Relaxed structures: Fm-3m BaTe(100) on Pnma PbBr2(100)

2 cells of BaTe(100) on 1 of PbBr2(100), with [011] along [010]; the film is strained by −3.6% and −4.7% in the plane and +0.8% along its normal. The learned potential PET-MAD placed the film on the substrate, for up to three pairs of terminations. DFT then relaxed up to 6 Å on each side of the interface, with the rest of the substrate held and the rest of the film rigid, and the same atoms of each slab alone.

The interface (12 Ba, 20 Br, 10 Pb and 12 Te atoms), relaxed in r2SCAN+rVV10:
54
Lattice="4.7317 0 0 0 9.5743 0 0 0 56" pbc="T T F"
Br 1.184 4.79 6.675
Pb 3.547 3.89 8.171
Br 3.549 6.201 9.734
Br 1.186 3.035 10.202
Br 1.182 8.888 10.948
Pb 1.183 5.577 11.784
Pb 3.545 0.784 12.146
Br 3.548 4.048 12.866
Br 3.549 8.021 13.855
Br 1.183 1.554 14.14
Br 1.183 5.537 15.137
Pb 1.183 8.703 15.873
Pb 3.549 3.916 16.128
Br 3.549 0.75 16.864
Br 3.549 6.341 17.861
Br 1.183 3.233 18.146
Br 1.183 8.825 19.143
Pb 1.183 5.658 19.878
Pb 3.549 0.871 20.133
Br 3.549 4.037 20.869
Br 3.549 8.021 21.866
Br 1.183 1.554 22.151
Br 1.164 5.428 23.716
Pb 1.18 8.558 23.983
Pb 3.502 3.603 24.253
Br 1.165 1.895 25.524
Br 3.546 8.258 25.693
Br 3.523 4.712 27.048
Pb 1.164 2.993 28.26
Br 3.526 1.143 28.541
Te 1.166 3.52 31.504
Ba 3.531 5.957 31.527
Ba 3.531 1.058 31.699
Te 1.165 8.273 31.712
Ba 1.166 3.487 35.147
Te 3.532 5.862 35.094
Te 3.532 1.1 35.206
Ba 1.166 8.261 35.169
Ba 3.532 1.083 38.7
Te 1.166 3.477 38.7
Ba 3.532 5.87 38.7
Te 1.166 8.264 38.7
Te 3.532 1.083 42.239
Ba 1.166 3.477 42.239
Te 3.532 5.87 42.239
Ba 1.166 8.264 42.239
Ba 3.536 1.088 45.79
Te 1.172 3.484 45.768
Ba 3.536 5.876 45.79
Te 1.172 8.271 45.768
Ba 1.173 3.482 49.224
Ba 1.173 8.269 49.224
Te 3.538 1.089 49.313
Te 3.538 5.877 49.313

The strained slab of Fm-3m BaTe(100) alone (12 Ba and 12 Te atoms), relaxed in r2SCAN+rVV10:
24
Lattice="4.7317 0 0 0 9.5743 0 0 0 30.72" pbc="T T F"
Te 1.172 3.463 6.518
Te 1.172 8.252 6.516
Ba 3.539 1.069 6.613
Ba 3.538 5.856 6.605
Ba 1.169 3.462 10.034
Ba 1.169 8.247 10.038
Te 3.535 1.068 10.066
Te 3.534 5.855 10.062
Ba 3.531 1.062 13.591
Te 1.165 3.456 13.591
Ba 3.531 5.849 13.591
Te 1.165 8.243 13.591
Te 3.531 1.062 17.13
Ba 1.165 3.456 17.13
Te 3.531 5.849 17.13
Ba 1.165 8.243 17.13
Ba 3.536 1.067 20.681
Te 1.171 3.463 20.659
Ba 3.536 5.855 20.681
Te 1.171 8.25 20.659
Ba 1.172 3.461 24.115
Ba 1.172 8.248 24.115
Te 3.538 1.069 24.204
Te 3.538 5.856 24.204

The interface (12 Ba, 20 Br, 10 Pb and 12 Te atoms), relaxed in r2SCAN+rVV10:
54
Lattice="4.7317 0 0 0 9.5743 0 0 0 53.76" pbc="T T F"
Br 3.577 6.446 6.634
Br 1.194 9.353 7.547
Pb 1.25 6.343 8.402
Pb 3.546 1.094 8.968
Br 3.551 4.074 9.362
Br 3.545 8.073 10.476
Br 1.185 1.616 10.93
Br 1.183 5.545 11.814
Pb 1.183 8.703 12.556
Pb 3.549 3.916 12.811
Br 3.549 0.75 13.547
Br 3.549 6.341 14.544
Br 1.183 3.233 14.829
Br 1.183 8.825 15.826
Pb 1.183 5.658 16.561
Pb 3.549 0.871 16.817
Br 3.549 4.037 17.552
Br 3.549 8.021 18.549
Br 1.183 1.554 18.834
Br 1.183 5.537 19.831
Pb 1.183 8.703 20.567
Pb 3.549 3.916 20.822
Br 3.549 0.759 21.559
Br 3.546 6.368 22.488
Br 1.183 3.284 22.912
Br 1.182 8.831 23.98
Pb 1.182 5.884 24.453
Pb 3.5 1.563 24.864
Br 3.538 4.45 25.846
Br 1.14 1.663 26.615
Te 3.474 6.835 29.176
Ba 1.109 4.385 29.276
Ba 1.11 9.232 29.444
Te 3.479 2.032 29.568
Ba 3.47 6.816 32.841
Te 1.104 4.442 32.854
Te 1.104 9.206 32.929
Ba 3.47 2.045 32.964
Te 3.468 2.036 36.446
Ba 1.102 4.43 36.446
Te 3.468 6.824 36.446
Ba 1.102 9.217 36.446
Ba 3.468 2.036 39.986
Te 1.102 4.43 39.986
Ba 3.468 6.824 39.986
Te 1.102 9.217 39.986
Te 3.474 2.044 43.514
Ba 1.106 4.435 43.536
Te 3.474 6.831 43.514
Ba 1.106 9.223 43.536
Ba 3.474 2.042 46.97
Ba 3.474 6.829 46.97
Te 1.108 4.436 47.059
Te 1.108 9.224 47.059
